Relaxed surfaces of Fe7Ni5 (Cmmm)

Miller indices refer to the conventional cell with roughly a = 5.0 Å, b = 15.1 Å, c = 3.6 Å. A slab's termination, or an adsorbate's site, needn't be the most stable one. Unless it was free, the lattice is the bulk crystal's, which may come from another functional.

A (201) slab (42 Fe and 30 Ni atoms, net moment 143 μB), relaxed in r2SCAN:
72
Lattice="8.7329 0 0 4.3665 7.5978 0 0 0 24.4125" pbc="T T F"
Fe 2.616 0 6.992
Fe 4.824 3.754 7.038
Fe 9.191 3.844 7.038
Ni 7.026 0 7.134
Fe 4.845 1.264 7.058
Fe 9.14 1.307 7.06
Ni 2.642 2.519 7.145
Ni 7.033 2.549 7.142
Ni 11.399 5.049 7.142
Ni 7.009 5.079 7.145
Fe 4.774 6.291 7.06
Fe 9.212 6.334 7.058
Ni 4.281 0 9.094
Fe 8.69 0 9.092
Fe 6.465 1.307 9.116
Ni 4.293 2.512 9.111
Ni 8.666 2.574 9.104
Ni 4.299 5.024 9.104
Ni 8.659 5.086 9.111
Fe 10.831 6.291 9.116
Fe 2.12 1.285 9.161
Fe 6.467 3.805 9.16
Fe 10.834 3.793 9.16
Fe 6.487 6.313 9.161
Ni 1.399 0 11.203
Fe 5.78 0 11.16
Fe 3.585 1.295 11.191
Fe 7.975 1.3 11.18
Ni 10.129 2.512 11.188
Ni 5.762 2.554 11.173
Fe 3.584 3.795 11.194
Fe 7.951 3.802 11.194
Ni 10.128 5.044 11.173
Ni 5.762 5.085 11.188
Fe 7.951 6.303 11.191
Fe 12.341 6.298 11.18
Ni 7.176 0 13.21
Fe 4.991 1.295 13.221
Fe 9.334 1.3 13.233
Ni 7.18 2.512 13.224
Ni 2.814 2.554 13.239
Fe 4.991 3.795 13.218
Fe 9.358 3.802 13.218
Ni 7.18 5.044 13.239
Ni 11.546 5.085 13.224
Fe 4.967 6.298 13.233
Fe 9.357 6.303 13.221
Fe 2.796 0 13.252
Ni 4.295 0 15.319
Fe 8.619 0 15.32
Fe 2.111 1.307 15.297
Fe 6.455 1.285 15.252
Ni 4.283 2.512 15.302
Ni 8.643 2.574 15.309
Fe 6.475 3.793 15.253
Fe 10.841 3.805 15.253
Ni 4.276 5.024 15.309
Ni 8.649 5.086 15.302
Fe 6.477 6.291 15.297
Fe 10.822 6.313 15.252
Ni 1.55 0 17.279
Ni 1.543 2.549 17.271
Ni 5.933 2.519 17.267
Ni 5.909 5.049 17.271
Ni 10.3 5.079 17.267
Fe 5.96 0 17.42
Fe 3.73 1.264 17.354
Fe 8.168 1.307 17.353
Fe 3.751 3.754 17.374
Fe 8.118 3.844 17.374
Fe 3.802 6.291 17.353
Fe 8.097 6.334 17.354

A (061) slab (42 Fe and 30 Ni atoms, net moment 142.3 μB), relaxed in r2SCAN:
72
Lattice="5.0116 0 0 2.5058 13.1457 0 0 0 24.5448" pbc="T T F"
Fe 5.012 11.621 7.015
Fe 1.254 0.687 7.146
Fe 3.758 0.687 7.146
Fe 1.249 4.997 7.086
Fe 3.762 4.997 7.086
Fe 3.759 9.365 7.113
Fe 6.265 9.365 7.113
Ni 2.506 2.874 7.185
Ni 5.012 2.853 7.168
Ni 2.506 7.201 7.2
Ni 5.012 7.197 7.177
Ni 2.506 11.601 7.18
Ni 5.012 4.418 9.127
Ni 2.506 0.033 9.168
Ni 5.012 0.014 9.161
Fe 1.251 2.214 9.186
Fe 3.761 2.214 9.186
Ni 2.506 4.442 9.161
Fe 1.259 6.584 9.184
Fe 3.752 6.584 9.184
Ni 2.506 8.788 9.182
Fe 5.012 8.806 9.193
Fe 3.762 11.004 9.206
Fe 6.262 11.004 9.206
Ni 2.506 1.496 11.245
Ni 5.012 1.472 11.211
Fe 1.261 3.665 11.199
Fe 3.75 3.665 11.199
Ni 2.506 10.248 11.22
Fe 3.762 12.445 11.24
Fe 6.262 12.445 11.24
Ni 2.506 5.876 11.252
Fe 5.012 5.881 11.255
Fe 3.75 8.102 11.293
Fe 6.273 8.102 11.293
Ni 5.012 10.277 11.272
Fe 1.261 0.709 13.252
Fe 3.75 0.709 13.252
Ni 2.506 2.935 13.293
Fe 5.012 2.93 13.29
Fe 1.261 5.146 13.345
Fe 3.75 5.146 13.345
Ni 2.506 7.315 13.299
Ni 5.012 7.339 13.334
Fe 3.756 9.511 13.305
Fe 6.267 9.511 13.305
Ni 2.506 11.68 13.273
Ni 5.012 11.708 13.324
Fe 3.756 10.953 15.339
Fe 6.267 10.953 15.339
Ni 2.506 0.023 15.363
Fe 5.012 0.005 15.352
Fe 1.259 2.227 15.361
Fe 3.752 2.227 15.361
Ni 2.506 4.368 15.384
Ni 5.012 4.392 15.418
Fe 3.761 6.596 15.359
Fe 6.262 6.596 15.359
Ni 2.506 8.778 15.376
Ni 5.012 8.797 15.384
Ni 2.506 1.61 17.345
Ni 5.012 1.614 17.368
Ni 2.506 5.937 17.36
Ni 5.012 5.957 17.376
Fe 3.758 8.123 17.399
Fe 6.265 8.123 17.399
Ni 5.012 10.356 17.364
Fe 3.759 12.592 17.432
Fe 6.264 12.592 17.432
Fe 1.249 3.814 17.459
Fe 3.762 3.814 17.459
Fe 2.506 10.336 17.53

A (041) slab (56 Fe and 40 Ni atoms, net moment 191.9 μB), relaxed in r2SCAN:
96
Lattice="5.0116 0 0 0 20.8686 0 0 0 24.5553" pbc="T T F"
Fe 0 20.79 7.199
Ni 2.506 20.473 7.255
Fe 1.231 18.476 7.654
Fe 3.78 18.476 7.654
Fe 1.292 7.946 7.755
Fe 3.72 7.946 7.755
Ni 0 5.873 8.108
Ni 2.506 5.852 8.096
Ni 0 16.373 8.063
Ni 2.506 16.389 8.094
Fe 1.255 3.73 8.253
Fe 3.756 3.73 8.253
Fe 1.251 14.23 8.29
Fe 3.761 14.23 8.29
Ni 0 1.732 8.735
Ni 2.506 1.669 8.706
Ni 0 12.171 8.794
Ni 2.506 12.191 8.811
Fe 1.249 10.071 9.229
Fe 3.763 10.071 9.229
Fe 1.254 20.464 9.337
Fe 3.757 20.464 9.337
Ni 0 7.924 9.797
Fe 2.506 7.931 9.814
Fe 0 18.317 9.841
Ni 2.506 18.312 9.809
Fe 1.243 5.764 10.142
Fe 3.768 5.764 10.142
Fe 1.256 16.173 10.137
Fe 3.756 16.173 10.137
Ni 2.506 3.632 10.361
Ni 0 3.671 10.409
Ni 0 14.053 10.413
Ni 2.506 14.084 10.441
Fe 1.252 1.489 10.885
Fe 3.76 1.489 10.885
Fe 1.252 11.889 10.912
Fe 3.759 11.889 10.912
Ni 0 9.78 11.429
Ni 2.506 9.815 11.469
Ni 2.506 20.21 11.459
Ni 0 20.257 11.502
Fe 1.243 7.705 11.982
Fe 3.769 7.705 11.982
Fe 1.259 18.148 12.019
Fe 3.752 18.148 12.019
Ni 0 5.524 12.28
Fe 2.506 5.527 12.277
Fe 0 15.973 12.278
Ni 2.506 15.975 12.275
Fe 1.247 3.351 12.536
Fe 3.765 3.351 12.536
Fe 1.263 13.794 12.573
Fe 3.749 13.794 12.573
Ni 2.506 1.242 13.053
Ni 0 1.289 13.096
Ni 0 11.684 13.087
Ni 2.506 11.719 13.126
Fe 1.253 9.61 13.643
Fe 3.758 9.61 13.643
Fe 1.254 20.01 13.671
Fe 3.758 20.01 13.671
Ni 0 7.415 14.115
Ni 2.506 7.446 14.142
Ni 2.506 17.828 14.146
Ni 0 17.867 14.195
Fe 1.25 5.326 14.418
Fe 3.761 5.326 14.418
Fe 1.262 15.735 14.413
Fe 3.749 15.735 14.413
Ni 0 3.188 14.747
Fe 2.506 3.182 14.714
Fe 0 13.568 14.742
Ni 2.506 13.575 14.758
Fe 1.251 1.035 15.218
Fe 3.76 1.035 15.218
Fe 1.257 11.428 15.326
Fe 3.755 11.428 15.326
Ni 0 9.308 15.744
Ni 2.506 9.329 15.761
Ni 0 19.831 15.849
Ni 2.506 19.767 15.82
Fe 1.255 7.269 16.265
Fe 3.757 7.269 16.265
Fe 1.25 17.769 16.302
Fe 3.761 17.769 16.302
Ni 2.506 15.626 16.448
Ni 0 5.11 16.461
Ni 2.506 5.127 16.492
Ni 0 15.648 16.459
Fe 1.214 13.553 16.8
Fe 3.797 13.553 16.8
Fe 1.274 3.023 16.902
Fe 3.737 3.023 16.902
Ni 0 1.026 17.3
Fe 2.506 0.709 17.356

A (010) slab (14 Fe and 10 Ni atoms, net moment 48 μB), relaxed in r2SCAN with the first 8 atoms held:
24
Lattice="3.5759 0 0 0 5.0116 0 0 0 28.0259" pbc="T T F"
Fe 1.788 1.246 12.048
Fe 1.788 3.766 12.048
Ni 0 0 13.358
Fe 0 2.506 13.358
Fe 1.788 1.246 14.668
Fe 1.788 3.766 14.668
Ni 0 0 15.871
Ni 0 2.506 15.923
Fe 1.788 1.253 7.172
Fe 1.788 3.758 7.172
Ni 0 2.506 8.245
Ni 0 0 8.26
Fe 1.788 1.254 9.54
Fe 1.788 3.757 9.54
Ni 0 0 10.827
Ni 0 2.506 10.787
Fe 1.788 1.248 17.145
Fe 1.788 3.763 17.145
Ni 0 0 18.413
Ni 0 2.506 18.407
Fe 1.788 1.238 19.685
Fe 1.788 3.774 19.685
Ni 0 2.506 20.794
Fe 0 0 21.007
